Relaxed structures: amorphous Si91O9 at 2.335 g/cm³

A learned potential made each cell by melting and quenching, and DFT then relaxed it at 0 K.

A cell of the glass, at a fixed density (9 O and 91 Si atoms), relaxed in r2SCAN+rVV10:
100
Lattice="12.4287 0 0 0 12.4287 0 0 0 12.4287" pbc="T T T"
Si 5.044 0.215 0.163
Si 10.08 9.817 0.187
Si 0.44 0.463 0.399
Si 0.606 3.65 0.644
Si 10.69 1.224 0.997
Si 4.551 6.522 1.034
Si 1.04 10.781 1.107
Si 9.157 11.88 1.06
Si 5.131 2.47 1.157
Si 8.107 5.232 1.321
Si 0.516 5.84 1.345
Si 6.861 7.226 1.429
Si 4.763 10.531 1.395
O 9.569 5.679 1.986
Si 1.43 2.025 2.144
Si 11.585 9.819 2.052
Si 2.501 6.587 2.41
Si 6.736 3.667 2.496
Si 2.743 10.496 2.644
Si 10.988 5.366 2.697
Si 3.676 2.396 2.927
O 12.36 8.616 2.918
Si 10.224 2.276 3.138
O 10.933 3.794 3.192
Si 10.09 11.255 3.212
Si 1.574 8.538 3.326
Si 6.289 10.5 3.262
O 9.083 8.225 3.506
Si 4.835 4.222 3.876
Si 7.957 2.271 3.954
O 10.975 6.333 4.011
Si 8.438 9.699 3.96
Si 0.881 1.233 4.293
Si 6.729 0.231 4.357
Si 3.232 5.803 4.429
Si 2.546 12.005 4.382
Si 11.073 0.555 4.523
Si 4.452 0.899 4.599
Si 9.777 7.256 4.602
O 8.655 6.303 5.304
Si 5.296 9.624 5.283
Si 4.426 7.449 5.634
O 10.448 8.201 5.748
Si 1.316 8.742 5.673
Si 1.689 4.805 6.045
Si 5.49 3.839 6.099
Si 7.47 9.64 6.129
Si 1.699 2.481 6.226
Si 7.726 3.274 6.182
Si 1.83 10.927 6.299
Si 7.889 11.912 6.335
O 10.557 4.817 6.401
Si 8.959 5.219 6.519
Si 11.858 7.874 6.571
Si 4.01 2.046 6.699
Si 10.402 12.353 6.711
Si 12.006 5.543 6.812
Si 4.066 10.723 6.999
Si 5.094 5.864 7.199
Si 2.754 7.755 7.242
Si 0.257 12.05 7.644
Si 2.865 5.442 8.01
Si 8.286 8.755 8.103
Si 4.609 0.235 8.175
Si 10.093 10.225 8.23
Si 6.888 0.318 8.28
Si 0.941 1.737 8.387
Si 7.95 2.353 8.351
Si 10.047 1.48 8.461
Si 8.411 6.465 8.552
Si 11.84 8.752 8.707
Si 3.768 9.208 8.722
Si 3.939 3.382 8.828
Si 12.11 5.088 9.093
Si 6.152 6.265 9.219
Si 11.593 2.841 9.534
Si 0.42 10.671 9.478
Si 9.846 11.986 9.786
Si 2.55 1.928 10.065
Si 7.298 9.362 10.145
Si 1.739 5.507 10.156
Si 5.275 8.283 10.199
Si 2.556 10.478 10.204
Si 7.612 11.615 10.171
Si 5.578 4.267 10.298
Si 11.446 7.049 10.258
Si 3.819 0.041 10.485
Si 7.591 3.13 10.561
Si 9.286 6.553 10.753
Si 11.468 11.302 11.257
Si 2.283 3.697 11.513
O 7.567 1.866 11.635
Si 9.109 4.448 11.732
Si 0.814 7.135 11.738
Si 11.049 2.991 11.887
Si 8.263 8.282 12.013
Si 7.316 0.302 12.141
Si 1.988 9.173 12.051
Si 4.385 4.366 12.313
Si 4.253 8.581 12.361

A cell of the glass, at a fixed density (9 O and 91 Si atoms), relaxed in r2SCAN+rVV10:
100
Lattice="12.4287 0 0 0 12.4287 0 0 0 12.4287" pbc="T T T"
Si 2.773 1.908 0.032
Si 2.83 4.223 0.019
Si 5.183 8.117 0.324
Si 0.739 7.673 0.441
Si 3.728 9.978 0.448
Si 10.739 10.809 0.527
Si 0.795 5.196 0.718
Si 10.958 8.423 0.772
Si 7.511 11.338 0.833
Si 7.394 8.933 1.002
Si 5.181 11.728 0.951
Si 9.759 3.077 1.538
Si 11.812 2.069 1.655
Si 9.094 5.401 1.706
Si 1.9 9.287 1.801
Si 6.13 3.232 1.895
Si 4.118 4.397 1.89
Si 1.051 11.493 2.07
Si 4.545 6.725 2.156
Si 11.316 12.229 2.416
Si 0.612 3.8 2.692
Si 10.147 7.362 2.717
Si 8.112 0.138 2.88
Si 2.422 0.652 3.135
Si 7.348 4.803 3.087
Si 4.606 12.297 3.12
Si 2.78 2.993 3.221
Si 2.914 7.862 3.319
Si 8.215 8.605 3.282
Si 6.229 1.431 3.39
Si 9.378 2.04 3.669
Si 5.833 6.291 4.047
Si 7.84 10.75 4.334
Si 11.065 0.644 4.593
Si 0.168 4.995 4.62
Si 5.448 10.873 4.746
Si 2.112 6.31 4.849
Si 10.923 6.606 4.838
Si 8.156 3.685 4.919
Si 3.704 9.289 4.963
O 2.245 10.152 4.98
Si 1.031 0.649 5.119
Si 7.496 7.409 5.209
Si 3.892 3.026 5.327
Si 4.218 5.311 5.431
Si 6.253 2.398 5.523
O 8.598 11.067 5.787
Si 9.028 5.663 5.926
Si 1.394 11.02 6.128
O 5.268 11.845 6.11
Si 9.979 11.834 6.309
O 7.261 8.545 6.405
Si 2.047 2.192 6.544
Si 0.322 3.786 6.629
Si 11.675 7.933 6.719
Si 1.552 7.327 6.835
Si 11.677 10.292 6.899
Si 3.574 8.491 7.151
Si 5.162 5.235 7.607
Si 7.11 1.858 7.665
Si 5.477 11.747 7.712
Si 7.252 9.112 7.927
Si 9.408 1.125 7.964
Si 10.908 3.038 7.969
Si 1.413 5.349 8.033
Si 2.768 10.492 7.957
O 6.405 10.478 8.022
O 6.125 0.672 8.324
Si 9.446 4.946 8.311
O 4.01 11.538 8.422
Si 7.099 4.14 8.55
Si 4.997 7.357 8.647
O 8.701 9.4 8.553
Si 10.707 7.072 8.743
Si 3.376 4.305 8.784
Si 2.348 2.187 8.878
O 6.508 8.006 8.852
Si 11.678 10.432 9.26
Si 1.411 9.715 9.652
Si 0.161 2.55 9.81
Si 0.195 6.184 9.768
Si 9.695 9.048 9.843
Si 11.84 0.266 10.209
Si 3.308 0.643 10.332
Si 9.569 0.668 10.381
Si 9.704 4.372 10.746
Si 1.691 7.704 10.735
Si 6.463 4.603 10.85
Si 4.157 5.045 10.81
Si 4.035 7.315 10.794
Si 12.004 4.483 11.223
Si 2.455 11.043 11.195
Si 8.935 11.111 11.394
Si 8.941 2.404 11.819
Si 4.933 1.058 11.868
Si 8.329 5.801 11.918
Si 9.011 8.025 11.867
Si 0.555 1.591 12.147
Si 6.634 2.667 12.113
Si 0.449 11.63 12.203

A cell of the glass, at a fixed density (9 O and 91 Si atoms), relaxed in r2SCAN+rVV10:
100
Lattice="12.4287 0 0 0 12.4287 0 0 0 12.4287" pbc="T T T"
Si 11.819 2.231 0.125
Si 6.363 11.133 0.122
O 5.822 9.715 0.819
Si 2.55 10.326 0.842
Si 9.852 3.509 0.907
Si 11.042 0.225 0.999
Si 0.895 3.762 1.039
Si 6.489 5.853 1.036
Si 3.174 3.357 1.132
Si 11.634 10.38 1.197
Si 7.453 3.63 1.271
Si 9.519 9.392 1.385
Si 5.879 0.614 1.475
Si 9.999 7.053 1.465
Si 3.495 1.112 1.658
Si 4.518 9.662 1.793
Si 3.065 7.009 2.052
Si 4.329 5.078 2.193
O 4.28 8.129 2.268
Si 1.019 9.884 2.561
Si 8.12 6.62 2.813
Si 11.682 6.49 3.033
Si 10.413 1.008 3.104
Si 0.104 4.32 3.12
O 4.872 10.565 3.123
Si 10.392 3.39 3.199
Si 1.23 7.684 3.287
Si 8.563 8.923 3.533
Si 2.225 0.611 3.649
Si 6.966 3.309 3.558
Si 6.769 1.018 3.738
Si 12.336 0.631 4.331
Si 5.157 4.602 4.274
Si 8.683 4.691 4.294
Si 8.819 0.18 4.577
Si 1.825 10.902 4.551
Si 4.693 10.095 4.672
O 5.441 8.682 4.772
Si 10.599 9.137 4.786
O 5.752 6.014 4.921
Si 1.498 4.576 5.043
O 3.11 9.958 5.025
Si 11.363 6.138 5.366
Si 8.687 10.399 5.422
Si 1.19 6.86 5.474
Si 12.098 10.916 5.483
Si 5.407 0.433 5.571
Si 3.278 1.372 5.553
O 5.363 11.197 5.648
Si 3.547 3.668 5.716
Si 5.67 7.414 5.722
Si 12.135 1.465 6.509
Si 12.129 4.126 6.49
O 7.073 7.673 6.473
Si 9.736 1.177 6.56
Si 8.286 4.687 6.687
O 4.411 7.403 6.719
Si 10.352 7.723 6.668
Si 1.669 0.167 6.801
Si 10.06 3.353 7.246
Si 8.221 6.908 7.388
Si 6.289 1.185 7.612
Si 4.358 4.374 7.832
Si 1.482 7.193 7.77
Si 11.403 10.766 7.845
Si 9.01 10.507 7.891
Si 6.58 3.528 7.952
Si 3.815 6.709 8.09
Si 8.382 0.314 8.249
Si 11.959 8.522 8.194
Si 0.374 5.239 8.436
Si 2.734 11.774 8.706
Si 4.519 0.801 9.166
Si 10.59 3.09 9.498
Si 3.665 3.002 9.575
Si 7.385 7.24 9.598
Si 5.049 7.702 9.804
Si 1.579 3.914 9.914
Si 8.788 9.077 9.912
Si 3.746 9.842 9.941
Si 8.967 1.603 10.119
Si 10.93 8.043 10.211
Si 11.689 11.464 10.159
Si 0.114 2.2 10.299
Si 7.311 3.25 10.317
Si 1.274 0.178 10.377
Si 11.424 5.701 10.398
Si 4.723 11.754 10.988
Si 7.74 5.493 11.214
Si 2.068 9.041 11.405
Si 12.185 9.565 11.431
Si 9.827 12.318 11.46
Si 4.38 3.821 11.63
Si 0.981 5.29 11.704
Si 4.712 6.226 11.661
Si 8.505 10.426 11.867
Si 9.895 5.496 12.149
Si 6.158 2.432 12.238
Si 2.52 6.929 12.225
Si 2.781 12.365 12.215

A cell of the glass, at a fixed density (9 O and 91 Si atoms), relaxed in r2SCAN+rVV10:
100
Lattice="12.4287 0 0 0 12.4287 0 0 0 12.4287" pbc="T T T"
Si 11.027 0.344 0.017
Si 4.141 6.883 0.214
Si 0.643 7.299 0.165
Si 7.507 5.494 0.379
Si 1.498 2.96 0.513
Si 7.717 3.136 0.454
Si 11.328 4.671 0.487
Si 11.507 9.009 0.715
Si 4.287 0.68 0.753
Si 5.473 2.723 0.836
Si 7.533 8.708 1.069
Si 0.995 5.174 1.383
Si 7.198 10.96 1.382
Si 9.506 5.517 1.62
Si 1.363 11.542 1.786
Si 2.34 1.271 1.912
Si 3.07 9.95 1.906
Si 5.009 11.368 2.121
Si 10.702 0.224 2.435
Si 8.812 3.488 2.503
Si 6.397 5.953 2.489
Si 4.167 6.531 2.527
Si 11.464 8.353 3.05
Si 8.593 11.755 3.024
Si 5.591 2.507 3.208
Si 7.487 7.911 3.207
Si 2.181 5.595 3.346
Si 9.636 7.024 3.409
Si 10.327 2.16 3.638
Si 0.023 11.57 3.706
Si 7.007 4.215 3.843
Si 3.402 1.978 3.918
Si 7.153 0.911 4.037
Si 0.959 7.467 4.141
Si 2.438 9.282 4.066
O 11.652 2.983 4.205
Si 4.351 8.07 4.287
Si 5.553 11.689 4.41
Si 6.201 9.412 4.621
Si 11.209 9.891 4.753
Si 2.606 3.927 4.966
Si 8.996 10.406 4.966
Si 1.885 11.279 5.194
Si 8.931 1.624 5.434
Si 3.719 0.274 5.531
Si 9.372 6.582 5.723
Si 12.111 3.161 5.757
O 1.179 3.705 5.754
Si 7.693 4.941 5.97
O 11.998 1.746 6.536
O 11.187 4.232 6.533
Si 0.609 7.14 6.493
Si 4.591 7.217 6.462
Si 8.519 8.632 6.497
Si 9.035 12.075 6.54
Si 6.258 8.789 6.889
Si 11.713 9.024 6.909
Si 3.863 3.907 6.96
Si 11.188 5.808 7.041
Si 8.389 3.078 7.14
Si 5.709 5.289 7.128
Si 0.929 10.573 7.194
Si 6.366 1.922 7.511
Si 3.521 1.592 7.555
O 0.033 11.846 7.693
Si 0.306 0.991 7.775
O 1.871 1.329 7.754
Si 2.649 7.532 7.756
Si 7.094 12.175 7.961
O 3.986 10.572 8.176
Si 9.765 9.261 8.365
Si 5.629 10.42 8.409
Si 2.579 9.792 8.617
Si 3.204 5.479 8.705
Si 9.265 11.548 8.766
O 0.375 3.698 8.94
O 11.996 1.294 9.182
Si 9.543 3.641 9.188
Si 10.53 5.842 9.367
Si 5.557 5.115 9.58
Si 6.125 2.659 9.697
Si 11.637 2.788 9.717
Si 4.115 1.447 9.874
Si 1.47 4.516 9.903
Si 9.185 7.642 10.046
Si 8.229 2.431 10.734
Si 7.078 6.636 10.706
Si 5.843 10.31 10.746
Si 9.227 0.277 10.831
Si 2.19 10.399 10.927
Si 12.265 5.801 11.005
Si 2.821 3.071 11.073
Si 4.064 11.897 11.174
Si 7.96 10.964 11.627
Si 4.437 4.528 11.9
Si 5.894 8.231 11.902
Si 11.789 2.532 12.068
Si 9.358 8.96 12.053
Si 0.202 11 12.266
Si 2.567 8.601 12.416

A cell of the glass, at a fixed density (9 O and 91 Si atoms), relaxed in r2SCAN+rVV10:
100
Lattice="12.4287 0 0 0 12.4287 0 0 0 12.4287" pbc="T T T"
Si 7.395 1.134 0.03
O 7 4.815 0.171
Si 6.34 6.296 0.435
Si 8.62 4.666 0.49
Si 11.884 6.348 0.481
Si 11.472 2.784 0.611
Si 2.871 4.287 0.575
Si 6.029 10.007 0.661
Si 11.362 11.229 0.683
Si 5.292 1.642 0.846
Si 0.181 0.775 0.97
Si 4.319 5.947 1.419
Si 7.326 11.742 1.433
Si 9.302 8.76 1.45
Si 2.385 10.058 1.588
Si 9.426 11.04 1.955
Si 11.639 4.677 2.08
Si 7.433 7.562 2.115
Si 3.451 8.017 2.129
Si 11.359 7.835 2.184
Si 0.094 9.857 2.227
Si 2.29 3.237 2.601
Si 9.396 4.79 2.659
Si 1.656 1.001 2.753
Si 5.588 8.808 2.783
Si 3.45 11.738 2.949
Si 5.809 2.106 3.214
Si 5.869 12.224 3.264
Si 1.025 4.896 3.614
Si 4.618 5.611 3.79
Si 8.424 6.506 3.878
Si 2.526 6.811 3.895
Si 4.087 3.372 4.034
Si 9.634 11.527 4.208
Si 9.557 3.329 4.423
Si 10.682 6.913 4.358
Si 11.705 10.338 4.409
Si 0.443 1.115 4.746
Si 10.54 1.267 4.737
Si 7.294 3.131 4.865
Si 7.256 11.271 4.936
Si 6.696 5.408 5.018
Si 5.96 9.295 5.186
Si 3.12 11.442 5.224
Si 0.857 11.456 5.622
Si 10.79 4.951 5.723
Si 1.837 8.163 5.68
Si 11.819 8.423 5.703
Si 0.644 4.585 5.95
Si 3.677 2.691 6.224
Si 3.782 9.494 6.209
Si 1.362 2.42 6.406
Si 4.416 0.513 6.468
Si 9.401 9.164 6.692
Si 6.669 12.366 6.882
Si 9.841 1.138 6.993
Si 7.613 2.027 6.953
Si 1.882 6.326 7.031
O 3.521 6.029 7.069
Si 7.148 8.478 7.09
Si 7.03 6.177 7.219
O 4.188 3.598 7.537
Si 10.113 11.273 7.462
O 8.479 5.731 7.837
Si 10.144 5.828 7.806
Si 0.041 11.348 7.78
Si 11.086 8.073 7.901
Si 4.337 5.109 8.123
Si 1.266 0.918 8.21
O 5.896 5.525 8.227
Si 3.912 10.217 8.509
Si 3.51 0.199 8.565
O 1.446 6.405 8.633
Si 7.236 11.454 9.006
Si 6.839 2.587 9.125
Si 6.126 9.431 9.053
Si 10.367 1.29 9.319
Si 0.04 9.52 9.32
O 3.657 5.354 9.59
Si 9.498 11.587 9.67
Si 4.69 1.885 9.841
Si 10.407 4.781 9.876
Si 2.371 6.314 9.99
Si 2.34 9.369 10.022
Si 0.196 1.659 10.052
Si 8.968 2.957 10.116
O 2.833 7.827 10.42
Si 6.259 0.313 10.64
Si 12.232 3.739 10.957
Si 10.843 10.172 10.98
Si 6.856 8.69 11.196
O 6.336 7.13 11.449
Si 9.239 8.509 11.545
Si 1.674 0.739 11.65
Si 9.91 6.235 11.642
Si 3.548 2.375 11.84
Si 1.236 5.375 11.766
Si 2.603 10.985 11.809
Si 4.764 11.782 12.295
Si 9.226 2.538 12.371

A cell of the glass, at a fixed density (9 O and 91 Si atoms), relaxed in r2SCAN+rVV10:
100
Lattice="12.4287 0 0 0 12.4287 0 0 0 12.4287" pbc="T T T"
Si 10.191 3.246 0.049
Si 6.913 11.039 0.128
Si 12.267 2.205 0.247
Si 5.516 6.227 0.406
Si 8.739 7.572 0.587
Si 6.758 1.887 0.655
Si 11.25 5.231 0.662
Si 12.387 12.366 0.67
Si 10.772 8.747 1.05
O 10.105 10.237 1.072
Si 10.185 11.876 1.132
Si 2.988 0.695 1.221
Si 8.224 3.556 1.444
Si 7.515 5.859 1.63
Si 1.578 2.564 1.726
Si 3.163 4.184 1.848
Si 4.226 9.607 1.809
Si 2.197 6.319 1.913
Si 4.226 7.35 1.999
Si 5.021 1.248 2.195
O 11.056 5.353 2.326
Si 6.414 10.472 2.372
O 11.521 8.472 2.475
Si 1.351 12.15 2.689
O 9.913 12.31 2.683
O 1.256 6.932 3.123
Si 8.216 2.627 3.616
Si 0.009 7.813 3.629
Si 4.034 2.993 3.686
Si 7.86 9.025 3.75
Si 7.148 6.807 3.766
Si 5.29 12.004 3.774
Si 9.861 0.944 3.916
Si 1.903 1.722 3.904
O 11.248 1.836 3.949
Si 11.151 5.201 3.957
Si 3.608 10.406 3.957
Si 4.864 7.037 4.183
O 12.376 4.212 4.416
O 11.505 6.743 4.461
O 0.569 9.074 4.499
Si 1.338 10.567 4.511
Si 12.414 2.608 4.85
Si 6.152 2.683 4.85
Si 9.268 4.14 4.984
Si 3.92 5.143 5.066
Si 9.581 9.66 5.189
Si 4.717 9.016 5.511
Si 7.784 5.696 5.681
Si 6.01 0.563 5.783
Si 9.902 11.913 5.759
Si 7.033 9.427 6.027
Si 5.832 4.534 6.251
Si 7.748 11.641 6.591
Si 2.319 5.696 6.685
Si 10.67 8.27 6.816
Si 1.23 11.344 6.83
Si 11.786 2.256 7.139
Si 9.63 3.124 7.092
Si 0.587 7.407 7.169
Si 2.423 3.325 7.429
Si 8.974 6.702 7.357
Si 11.595 12.34 7.357
Si 2.453 0.882 7.598
Si 4.769 0.64 7.779
Si 4.068 9.244 7.822
Si 7.161 7.958 7.966
Si 4.64 3.921 8.137
Si 1.736 9.349 8.201
Si 10.115 4.968 8.405
Si 0.506 3.637 8.728
Si 12.216 5.877 8.736
Si 3.416 5.765 8.859
Si 5.184 11.097 8.86
Si 7.503 11.361 8.85
Si 8.244 2.504 8.999
Si 5.049 7.474 8.975
Si 10.454 9.287 8.958
Si 5.878 2.284 9.151
Si 8.215 9.299 9.521
Si 10.964 11.59 9.499
Si 1.937 0.88 9.94
Si 8.904 0.418 9.988
Si 11.188 7.395 10.183
Si 9.27 4.132 10.456
Si 1.589 9.634 10.679
Si 1.114 2.898 10.791
Si 2.389 4.945 10.945
Si 0.504 11.71 10.881
Si 4.986 11.292 11.178
Si 5.345 7.96 11.267
Si 5.237 2.416 11.401
Si 3.668 0.698 11.453
Si 9.716 6.199 11.509
Si 7.428 8.967 11.69
Si 0.077 8.245 11.845
Si 3.683 9.552 11.889
Si 4.257 4.384 12.233
Si 8.408 0.352 12.286
Si 0.931 6.156 12.421
